Relaxed surfaces of ZrTaB4 (R-3m)

Miller indices refer to the conventional cell with roughly a = 3.1 Å, c = 43.2 Å. A slab's termination, or an adsorbate's site, needn't be the most stable one. Unless it was free, the lattice is the bulk crystal's, which may come from another functional.

A (1 0 -1 10) slab (40 B, 10 Ta and 10 Zr atoms), relaxed in r2SCAN:
60
Lattice="3.1032 0 0 0 16.9662 0 0 0 25.6336" pbc="T T F"
B 0 4.292 7.552
Ta 1.552 2.584 7.728
B 1.552 8.778 7.873
Zr 0 6.885 7.954
B 1.552 4.888 8.087
B 0 0.931 8.192
B 0 13.333 8.338
B 0 9.347 8.43
Zr 1.552 11.378 8.377
B 1.552 0.546 8.805
B 1.552 13.882 8.836
Ta 0 15.672 9.085
B 1.552 5.849 9.681
Ta 0 3.983 9.907
B 1.552 2.122 10.107
B 0 10.342 10.056
Zr 1.552 8.346 10.276
B 0 6.349 10.422
B 1.552 14.784 10.632
B 1.552 10.83 10.816
Zr 0 12.798 10.75
B 0 2.07 11.127
Ta 1.552 0.154 11.292
B 0 15.267 11.367
B 0 7.28 11.978
Ta 1.552 5.423 12.107
B 0 3.526 12.3
B 1.552 11.761 12.435
Zr 0 9.779 12.559
B 1.552 7.777 12.718
B 0 16.223 12.916
Zr 1.552 14.221 13.074
B 0 12.239 13.199
B 1.552 3.508 13.333
Ta 0 1.61 13.527
B 1.552 16.72 13.656
Ta 0 6.879 14.341
B 1.552 8.733 14.267
B 1.552 4.963 14.506
B 0 13.17 14.818
Zr 1.552 11.201 14.884
B 0 9.215 15.002
B 1.552 0.684 15.211
Zr 0 15.654 15.358
B 0 4.912 15.526
B 1.552 13.657 15.578
Ta 1.552 3.05 15.727
B 0 1.184 15.952
Ta 1.552 8.328 16.549
B 0 6.487 16.828
B 0 10.118 16.798
B 1.552 14.653 17.204
B 1.552 10.667 17.296
Zr 0 12.621 17.256
B 1.552 6.103 17.442
B 0 2.145 17.547
Zr 1.552 0.148 17.679
B 0 15.221 17.761
Ta 0 4.449 17.905
B 1.552 2.741 18.082

A (0 1 -1 11) slab (40 B, 10 Ta and 10 Zr atoms), relaxed in r2SCAN:
60
Lattice="3.1032 0 0 1.5516 17.4558 0 0 0 25.6807" pbc="T T F"
B 3.102 8.036 7.838
B 1.551 3.456 7.953
Zr 3.102 5.383 8.117
Ta 1.551 9.755 8.19
B 1.551 16.253 8.272
Zr 1.551 0.775 8.383
B 1.551 7.431 8.35
B 3.102 2.853 8.475
B 3.102 11.907 8.724
B 3.102 15.686 8.768
Ta 1.551 13.841 8.964
B 1.551 11.537 9.591
B 1.551 6.31 9.875
B 3.103 10.495 9.902
B 3.102 1.77 10.092
Ta 3.103 8.187 10.226
Zr 1.551 3.769 10.367
B 3.102 14.757 10.52
B 3.102 5.785 10.61
Zr 1.551 16.726 10.711
B 1.551 1.256 10.839
Ta 3.102 12.421 11.158
B 1.551 14.273 11.274
B 3.102 9.989 11.641
B 1.551 9.034 11.953
B 3.102 4.741 12.09
Ta 1.551 6.616 12.32
B 1.551 0.262 12.442
Zr 3.102 2.24 12.624
B 1.551 4.24 12.833
B 1.551 13.238 12.804
Zr 3.102 15.238 13.014
B 1.551 17.216 13.195
Ta 1.551 10.862 13.318
B 3.102 12.736 13.548
B 1.551 8.444 13.685
B 3.102 7.489 13.997
B 1.551 3.205 14.363
Ta 3.102 5.057 14.479
B 1.551 16.221 14.798
Zr 1.551 0.751 14.927
B 3.102 11.693 15.028
B 3.102 2.72 15.117
Zr 1.551 13.709 15.271
Ta 3.102 9.29 15.412
B 3.102 15.708 15.545
B 3.102 6.982 15.736
B 1.551 11.168 15.763
B 1.551 5.941 16.046
Ta 1.551 3.637 16.673
B 3.102 1.792 16.869
B 3.103 5.57 16.913
B 3.103 14.625 17.163
B 1.551 10.047 17.287
Zr 1.551 16.703 17.255
B 1.551 1.224 17.366
Ta 1.551 7.723 17.448
Zr 3.102 12.095 17.521
B 1.551 14.022 17.684
B 3.102 9.442 17.8

A (1 0 -1 13) slab (40 B, 10 Ta and 10 Zr atoms), relaxed in r2SCAN with the first 22 atoms held:
60
Lattice="3.1032 0 0 -1.5516 18.5263 0 0 0 25.4524" pbc="T T F"
B 1.552 10.057 11.68
B 0 14.33 11.682
B 0 5.574 11.848
B 1.552 1.072 12.032
Ta 1.552 12.466 12.037
Zr 0 8.093 12.116
Zr 1.552 3.62 12.276
B 0 10.641 12.36
Ta 1.552 17.773 12.355
B 1.552 6.139 12.543
B 0 1.656 12.711
B 0 15.909 12.709
B 0 11.746 13.77
B 1.552 16.019 13.772
B 1.552 7.263 13.938
B 0 2.761 14.122
Ta 0 14.156 14.127
Zr 1.552 9.782 14.206
Ta 1.552 0.936 14.445
Zr 0 5.309 14.366
B 1.552 12.331 14.45
B 0 7.828 14.633
B 1.552 6.613 7.585
B 0 2.055 7.748
Zr 0 4.662 7.904
B 0 16.126 7.938
B 0 7.214 7.99
Ta 1.552 8.956 8
Zr 1.552 0.2 8.052
B 1.552 2.684 8.234
Ta 1.552 14.455 8.281
B 1.552 16.782 8.409
B 0 12.766 8.817
B 0 8.348 9.614
B 1.552 12.566 9.563
B 1.552 3.862 9.707
B 1.552 17.917 9.894
Zr 1.552 6.385 10.04
Ta 0 10.75 9.97
Zr 0 1.924 10.196
B 1.552 8.904 10.301
Ta 0 16.113 10.3
B 0 4.443 10.393
B 1.552 14.267 10.642
B 0 18.504 10.574
B 1.552 17.588 14.719
B 1.552 3.349 14.801
B 1.552 13.478 15.998
B 0 17.675 16
B 0 9.021 16.144
Ta 1.552 15.819 16.152
B 0 0.148 16.297
Zr 0 11.528 16.313
Ta 0 2.567 16.435
B 1.552 4.467 16.398
Zr 1.552 7.01 16.477
B 0 14.149 16.467
B 1.552 9.656 16.631
B 1.552 0.818 16.782
B 0 5.072 16.843

A (01-18) slab (40 B, 10 Ta and 10 Zr atoms), relaxed in r2SCAN:
60
Lattice="3.1032 0 0 0 16.0923 0 0 0 27.1758" pbc="T T F"
B 1.552 2.925 7.618
Ta 0 4.608 7.722
B 0 2.416 8.239
Zr 1.552 0.434 8.284
B 0 14.644 8.39
B 1.552 5.832 9.032
B 1.552 14.141 8.998
B 0 6.485 9.126
Zr 0 12.126 9.113
B 1.552 10.199 9.238
B 0 9.725 9.83
B 0 1.602 9.908
Ta 1.552 3.489 9.953
Ta 1.552 7.909 10.126
B 1.552 1.207 10.716
B 1.552 13.302 10.699
Zr 0 15.305 10.742
B 1.552 5.471 11.081
B 0 4.594 11.506
B 0 12.893 11.503
B 0 8.926 11.631
Zr 1.552 10.921 11.605
B 1.552 0.414 12.342
Ta 0 2.29 12.286
B 1.552 8.533 12.427
Ta 0 6.643 12.495
B 0 0.025 13.143
Zr 1.552 14.09 13.143
B 0 12.106 13.184
B 0 4.309 13.337
B 1.552 3.405 13.839
B 1.552 7.69 14.033
Zr 0 9.717 14.033
B 1.552 11.701 13.992
Ta 1.552 1.072 14.681
B 0 15.274 14.749
B 0 7.301 14.834
Ta 1.552 5.425 14.889
B 1.552 14.882 15.545
Zr 0 12.886 15.571
B 1.552 3.121 15.67
B 1.552 10.914 15.673
B 0 2.244 16.095
Zr 1.552 8.502 16.433
B 0 6.507 16.46
B 0 10.505 16.477
Ta 0 15.898 17.05
Ta 0 4.226 17.223
B 1.552 6.113 17.268
B 1.552 14.082 17.345
B 0 13.608 17.938
B 1.552 1.23 18.05
B 0 1.882 18.144
Zr 1.552 11.681 18.062
B 0 9.666 18.178
B 1.552 9.163 18.786
B 1.552 5.298 18.937
Zr 0 7.281 18.892
Ta 1.552 3.106 19.453
B 0 4.79 19.558

A (10-17) slab (40 B, 10 Ta and 10 Zr atoms), relaxed in r2SCAN with the first 21 atoms held:
60
Lattice="3.1032 0 0 -1.5516 15.7139 0 0 0 27.2131" pbc="T T F"
Zr 0 15.145 11.392
B 0 1.429 11.5
B 1.552 1.789 12.321
Zr 0 3.786 12.428
B 1.552 5.795 12.531
B 1.552 10.09 12.616
Ta 0 11.981 12.77
B 1.552 13.826 12.944
B 0 6.178 13.341
Ta 1.552 8.023 13.515
B 0 9.914 13.669
B 0 14.208 13.754
Zr 0 0.504 13.857
B 1.552 2.501 13.964
B 0 2.861 14.785
Zr 1.552 4.858 14.893
B 0 6.868 14.995
B 0 11.162 15.08
Ta 1.552 13.053 15.234
B 0 14.898 15.408
B 1.552 7.25 15.806
Zr 0 1.709 7.493
B 1.552 3.593 7.669
Ta 0 9.878 7.963
B 1.552 8.164 8.135
B 1.552 11.609 8.067
B 0 4.047 8.254
Ta 1.552 5.819 8.695
B 0 7.687 8.682
B 0 12.088 8.703
Zr 1.552 14.038 8.895
B 1.552 0.347 8.991
B 0 0.71 9.79
Zr 1.552 2.678 9.971
B 0 4.7 10.086
B 0 9.049 10.231
Ta 1.552 10.916 10.34
B 0 12.767 10.444
B 1.552 5.068 10.884
Ta 0 6.919 11.079
B 1.552 8.836 11.231
B 1.552 13.152 11.252
Ta 0 9.085 15.936
B 1.552 10.944 16.072
B 1.552 15.278 16.202
Zr 1.552 1.576 16.318
B 0 3.557 16.499
B 1.552 3.91 17.329
Zr 0 5.978 17.422
B 1.552 7.938 17.535
B 1.552 12.288 17.614
Ta 0 14.144 17.589
B 0 0.166 18.025
B 0 8.397 18.197
B 0 11.816 18.173
Ta 1.552 10.107 18.332
B 1.552 0.616 18.619
Zr 0 2.504 18.848
B 1.552 4.615 19.065
B 0 4.807 19.514

A (1 0 -1 13) slab (120 B, 30 Ta and 30 Zr atoms), relaxed in r2SCAN:
180
Lattice="9.3095 0 0 -4.6548 18.5263 0 0 0 24.3916" pbc="T T F"
B 1.556 0.373 7.62
B 4.658 0.378 7.617
B 7.763 0.373 7.617
B 0.004 5.004 7.574
B 3.109 4.997 7.558
B 6.209 4.998 7.559
Zr 1.559 3.04 7.833
Zr 4.659 3.044 7.827
Zr 7.758 3.039 7.832
B 4.658 9.219 7.756
B -1.554 14.338 7.875
B 1.562 14.339 7.869
B 4.661 14.326 7.891
Zr -1.551 17.011 7.93
Zr 1.558 17.011 7.922
Zr 4.66 16.999 7.928
B 1.566 5.61 7.973
B 4.659 5.592 7.972
B 7.752 5.609 7.977
Ta 0.004 7.302 8.036
B 0.005 1.007 8.102
B 3.106 1.006 8.106
B 6.211 1.007 8.097
Ta 3.166 7.423 8.083
Ta 6.152 7.425 8.082
B 3.115 9.941 8.288
B 6.2 9.94 8.292
Ta -3.084 12.661 8.273
Ta 0.004 12.691 8.265
Ta 3.093 12.657 8.266
B -3.099 15.026 8.304
B 0.003 15.02 8.32
B 3.107 15.025 8.302
B 4.658 10.869 8.578
B -1.612 10.917 8.691
B 1.621 10.917 8.687
B 0.005 10.829 9.541
B 0.005 2.204 9.61
B 3.108 2.205 9.611
B 6.209 2.206 9.606
B -1.552 6.703 9.663
B 1.56 6.705 9.665
B 4.658 6.682 9.707
B 3.13 10.958 9.818
B 6.194 10.959 9.822
B -3.097 16.201 9.77
B 0.005 16.207 9.758
B 3.105 16.199 9.758
Zr 4.658 0.247 10.049
Zr 0.004 4.737 10.021
Zr 3.106 4.728 10.029
Zr 6.212 4.727 10.029
Zr 1.554 0.244 10.058
Zr 7.765 0.245 10.05
Ta -1.585 9.072 10.069
Ta 1.593 9.072 10.068
Ta 4.659 9.077 10.131
Ta -1.547 14.395 10.243
Ta 1.553 14.389 10.229
Ta 4.661 14.394 10.24
B 1.554 2.777 10.311
B 4.658 2.778 10.309
B 7.764 2.779 10.306
B 3.113 7.223 10.39
B 6.204 7.223 10.388
B 0.003 7.254 10.364
B -1.551 16.804 10.443
B 1.556 16.802 10.421
B 4.662 16.801 10.443
B 0.004 12.523 10.616
B -3.108 12.545 10.656
B 3.118 12.544 10.651
B -1.542 12.642 11.677
B 1.549 12.633 11.669
B 4.66 12.66 11.703
B 1.554 3.893 11.821
B 4.658 3.891 11.822
B 7.763 3.894 11.82
B 0.003 8.368 11.793
B 3.102 8.365 11.82
B 6.216 8.365 11.82
B 1.556 17.921 11.85
B -1.551 17.925 11.871
B 4.662 17.923 11.87
Ta 0.003 10.765 12.117
Zr 0.007 1.942 12.168
Zr 3.103 1.942 12.168
Zr 6.211 1.943 12.155
Zr -1.544 6.404 12.18
Zr 1.552 6.405 12.18
Zr 4.658 6.404 12.193
Ta 3.11 10.774 12.155
Ta 6.21 10.774 12.157
Ta -3.099 16.107 12.231
Ta 0.004 16.099 12.191
Ta 3.104 16.098 12.193
B 0.005 4.453 12.527
B 3.106 4.452 12.528
B 6.21 4.455 12.526
B -1.544 8.948 12.477
B 1.552 8.95 12.478
B 4.658 8.952 12.498
B -0.002 18.508 12.528
B 3.112 18.507 12.528
B 1.554 14.213 12.646
B -3.099 18.505 12.555
B -1.554 14.231 12.671
B 4.664 14.24 12.679
B -3.099 14.35 13.732
B 0.013 14.328 13.692
B 3.096 14.329 13.697
B -1.544 10.069 13.905
B 1.551 10.071 13.905
B 4.658 10.07 13.927
B 1.556 1.093 13.985
B 4.665 1.123 13.96
B 7.756 1.123 13.958
B 0.005 5.569 14.037
B 3.105 5.567 14.042
B 6.211 5.568 14.039
Ta -1.549 12.478 14.105
Ta 1.553 12.478 14.108
Ta 4.661 12.484 14.12
Ta 1.555 17.796 14.217
Zr 1.555 3.61 14.327
Zr 4.657 3.62 14.319
Zr 7.763 3.618 14.319
Zr 0.005 8.102 14.29
Zr 3.104 8.101 14.298
Zr 6.211 8.1 14.299
Ta -1.511 17.801 14.279
Ta 4.621 17.801 14.28
B 0.02 15.914 14.526
B 3.084 15.914 14.53
B 6.211 1.665 14.641
B 0.002 10.671 14.578
B 3.108 10.673 14.59
B 6.209 10.666 14.59
B -0.001 1.642 14.683
B 3.111 1.644 14.685
B 1.554 6.142 14.738
B 4.659 6.141 14.743
B 7.761 6.141 14.737
B -3.1 16.044 14.807
B -1.483 15.955 15.657
B 4.593 15.956 15.661
B 1.556 16.004 15.77
B 0.003 11.846 16.044
B 3.107 11.847 16.046
B 6.211 11.852 16.028
Ta -3.1 14.182 16.083
Ta -0.012 14.212 16.075
Ta 3.121 14.215 16.082
B 0.014 16.933 16.056
B 3.099 16.931 16.06
B -1.546 7.341 16.242
B 1.554 7.34 16.246
Ta 4.717 0.921 16.266
Ta 7.703 0.923 16.265
Ta 1.555 1.045 16.312
B 4.658 7.339 16.251
B -0.007 2.736 16.375
B 3.117 2.737 16.371
B 6.21 2.754 16.376
Zr -1.545 9.862 16.418
Zr 1.553 9.873 16.42
Zr 4.656 9.862 16.426
Zr 0 5.306 16.515
Zr 3.11 5.308 16.516
Zr 6.21 5.302 16.521
B -1.541 12.535 16.473
B 1.553 12.547 16.457
B 4.652 12.534 16.479
B 1.556 17.653 16.592
B 0.003 7.973 16.728
B 3.105 7.974 16.731
B 6.21 7.968 16.731
B 1.555 3.343 16.774
B 4.66 3.348 16.789
B 7.76 3.35 16.79

A (10-17) slab (80 B, 20 Ta and 20 Zr atoms), relaxed in r2SCAN:
120
Lattice="3.1032 0 0 0 31.4278 0 0 0 28.1411" pbc="T T F"
B 0 26.668 7.583
B 1.552 26.851 8.023
Zr 0 28.981 8.27
Zr 1.552 13.168 8.456
B 1.552 30.872 8.55
B 0 15.037 8.681
Ta 0 5.615 8.893
Ta 1.552 21.216 8.907
B 1.552 7.342 8.986
B 0 22.938 8.959
B 1.552 3.915 9.084
B 0 19.524 9.141
B 0 31.307 9.153
B 1.552 15.475 9.271
Ta 1.552 1.596 9.649
B 0 7.821 9.619
B 1.552 23.422 9.597
Zr 0 25.418 9.647
B 0 3.445 9.654
Ta 0 17.213 9.744
B 1.552 19.058 9.71
Zr 1.552 9.776 9.802
B 1.552 27.541 9.755
B 0 11.806 9.927
B 0 27.89 10.585
B 1.552 12.16 10.732
Zr 1.552 29.874 10.822
B 0 0.448 11.018
Zr 0 14.11 10.971
B 1.552 16.108 11.142
B 0 4.764 11.173
B 1.552 20.41 11.199
Ta 1.552 6.633 11.266
B 0 8.496 11.345
Ta 0 22.288 11.254
B 1.552 24.159 11.279
B 1.552 0.8 11.825
B 0 16.472 11.943
Ta 0 2.643 12.047
B 1.552 8.88 12.149
Ta 1.552 18.314 12.131
B 0 24.557 12.072
Zr 1.552 26.578 12.141
B 1.552 4.555 12.177
B 0 20.224 12.207
Zr 0 10.876 12.282
B 0 28.573 12.308
B 1.552 12.855 12.48
B 1.552 28.936 13.14
B 0 13.217 13.307
Zr 0 30.925 13.334
B 1.552 1.498 13.506
Zr 1.552 15.196 13.478
B 1.552 5.802 13.559
B 0 17.192 13.617
B 0 21.503 13.558
Ta 1.552 23.406 13.622
Ta 0 7.699 13.666
B 0 25.279 13.721
B 1.552 9.557 13.827
B 0 1.867 14.315
B 1.552 17.573 14.421
Ta 1.552 3.725 14.475
Ta 0 19.446 14.52
B 1.552 25.66 14.524
B 0 5.622 14.582
B 0 9.926 14.635
B 1.552 21.349 14.583
Zr 0 27.656 14.663
Zr 1.552 11.927 14.807
B 1.552 29.635 14.834
B 0 13.916 15.001
B 0 29.997 15.662
B 1.552 14.279 15.833
Zr 1.552 0.548 15.859
B 1.552 22.628 15.934
B 0 2.545 15.992
B 0 6.869 15.964
Zr 0 16.274 16
Ta 0 24.538 16.01
Ta 1.552 8.781 16.094
B 1.552 18.295 16.069
B 1.552 26.38 16.198
B 0 10.625 16.317
B 1.552 2.928 16.796
Ta 0 4.791 16.875
B 0 18.693 16.862
Ta 1.552 20.564 16.887
B 0 22.442 16.942
B 1.552 6.66 16.968
B 0 26.743 16.999
B 1.552 10.976 17.123
Zr 1.552 28.741 17.171
Zr 0 12.978 17.319
B 0 30.692 17.409
B 1.552 14.962 17.556
B 1.552 31.046 18.214
Zr 0 1.648 18.339
B 0 15.311 18.387
B 0 23.794 18.431
Ta 1.552 25.639 18.397
B 1.552 3.604 18.522
B 1.552 7.979 18.487
Ta 0 9.828 18.493
Zr 1.552 17.434 18.494
B 0 19.43 18.544
B 0 27.377 18.87
B 1.552 11.544 18.988
B 1.552 23.328 19
B 0 7.509 19.057
B 0 4.082 19.155
Ta 1.552 5.81 19.248
B 1.552 19.914 19.182
Ta 0 21.636 19.235
B 1.552 27.814 19.46
B 0 11.98 19.591
Zr 0 29.684 19.685
Zr 1.552 13.871 19.871
B 0 16.001 20.118
B 1.552 16.183 20.558
